Monoclinic Fr6H2Br3Cl from first principles

Fr6H2Br3Cl was modelled from Fr3HCl2 (P-3m1; itself a constructed crystal) by replacing 75% of the Cl by Br in an ordered pattern.

Structure relaxed by r2SCAN in a DFT program. Relaxed separately: the hybrid HSE06, PBEsol and the hybrid PBE0+SOC.

Computing times, on virtual CPUs of a shared AMD EPYC server
Method | k-points | One run
r2SCAN | 5×5×5 | 3.5 min on 2 CPUs
PBEsol | 5×5×5 | 2.1 min on 2 CPUs
PBE0+SOC | 3×3×3 | 9.1 min on 16 CPUs
HSE06 | 3×3×3 | 1.8 min on 4 CPUs
One run is the wall time to compute the 12-atom cell from scratch, at fixed geometry with those k-points, plus any analysis of its bands, orbitals and charges, which differs between methods. Semilocal runs correct the energies, forces and stresses of PBE0+SOC and HSE06 for a coarse k-mesh, and a single run's time leaves them out.

The formation energy's elemental references include the Br2 molecule. PBE0 is a global hybrid on PBE. PBE0 typically makes a semiconductor's gap 0.5 eV too wide. The HSE06 k-mesh is coarse, which can put its gap about 0.05 eV off.

The crystal is monoclinic (Cm). Its primitive cell in fractional coordinates:
a, b, c = 5.016, 8.691, 13.422 Å; α, β, γ = 108.89°, 100.77°, 90°
H 0.7505 0.7523 0.501
H 0.252 0.2499 0.5039
Br 0.5875 0.9225 0.175
Br 0.0915 0.4232 0.183
Br 0.9093 0.5763 0.8186
Cl 0.4092 0.0756 0.8183
Fr 0.9961 0.004 0.9922
Fr 0.4988 0.491 0.9976
Fr 0.8226 0.1481 0.6453
Fr 0.3198 0.6612 0.6396
Fr 0.18 0.8505 0.36
Fr 0.6827 0.3455 0.3655

At 0 K, r2SCAN finds a vibration that is very soft or unstable.

Property | r2SCAN | HSE06 | PBEsol | PBE0+SOC
Band gap (eV) | 2.99 | 3.49 | 2.50 | 4.21
Formation energy (eV/atom) | −1.433 | −1.300 | −1.251 | n/a
Volume per atom (Å³) | 45.23 | 45.94 | 42.78 | 45.61
Bulk modulus (GPa) | n/a | n/a | 11 | n/a
Harmonic-mean electron mass (m_e) | 0.437 | 0.430 | 0.406 | n/a
Mean electronic permittivity | 2.66 | n/a | 2.96 | n/a
Shear modulus (GPa) | n/a | n/a | 5 | n/a

In r2SCAN the gap is nearly direct in this ordered cell; the valence edge is mainly H s; the conduction edge is mainly Fr s.